Relaxed structures: ScCu2N2Cl

One point defect at a time was put into ScCu2N2Cl: N vacancy; Cl-on-N antisite; Cl vacancy. The perfect cell has 24 atoms. Its lattice was held, and the atoms relaxed.

ScCu2N2Cl (P-6m2), relaxed in PBEsol:
{"group": "P-6m2", "cell": {"a": 3.173, "c": 8.642}, "sites": [["Cl", "1a", 0, 0, 0], ["Cu", "2g", 0, 0, 0.255], ["N", "2h", "1/3", "2/3", 0.3484], ["Sc", "1f", "2/3", "1/3", 0.5]]}

A neutral N vacancy in ScCu2N2Cl (P-6m2), 24-atom cell, relaxed in PBEsol:
23
Lattice="6.3461 0 0 -3.173 5.4959 0 0 0 8.6419" pbc="T T T"
Cl -0.013 0.136 0.023
Cl -1.53 2.724 0.022
Cl 1.478 2.727 0.023
Cl 3.16 0.015 0.054
Cu 1.876 2.902 2.118
Cu 4.474 2.902 2.127
Cu 3.173 5.15 2.108
Cu 0.002 5.483 2.215
N 3.172 1.792 3.023
N -1.564 4.588 3.022
N 1.564 4.584 3.021
Sc 3.168 3.663 4.347
Sc 1.677 0.855 4.395
Sc 4.664 0.855 4.394
Sc -0.002 3.764 4.393
N -0.003 1.826 4.755
N 3.171 1.774 5.706
N -1.55 4.595 5.706
N 1.55 4.592 5.707
Cu 1.84 2.881 6.548
Cu 4.518 2.877 6.534
Cu 0.001 5.482 6.547
Cu 3.173 5.191 6.558

A neutral Cl-on-N antisite in ScCu2N2Cl (P-6m2), 24-atom cell, relaxed in PBEsol:
{"group": "P3m1", "cell": {"a": 6.346, "c": 8.642}, "sites": [["Cl", "1a", 0, 0, 0.2996], ["Cl", "1b", "1/3", "2/3", 0.0075], ["Cl", "3d", 0.3276, 0.1638, 0.9955], ["Cu", "1b", "1/3", "2/3", 0.2603], ["Cu", "1b", "1/3", "2/3", 0.7541], ["Cu", "3d", 0.3306, 0.1653, 0.7451], ["Cu", "3d", 0.4089, 0.2045, 0.2419], ["N", "1a", 0, 0, 0.6336], ["N", "3d", 0.0022, 0.5011, 0.6583], ["N", "3d", 0.0074, 0.5037, 0.3569], ["Sc", "1c", "2/3", "1/3", 0.5165], ["Sc", "3d", 0.172, 0.344, 0.5117]]}

A neutral Cl vacancy in ScCu2N2Cl (P-6m2), 24-atom cell, relaxed in PBEsol:
{"group": "P-6m2", "cell": {"a": 6.346, "c": 8.642}, "sites": [["Cl", "3j", 0.5, 0.0001, 0], ["Cu", "2g", 0, 0, 0.2772], ["Cu", "6n", 0.5014, 0.0029, 0.2549], ["N", "2i", "2/3", "1/3", 0.3458], ["N", "6n", 0.1682, 0.3364, 0.3475], ["Sc", "1d", "1/3", "2/3", 0.5], ["Sc", "3k", 0.3386, 0.1693, 0.5]]}
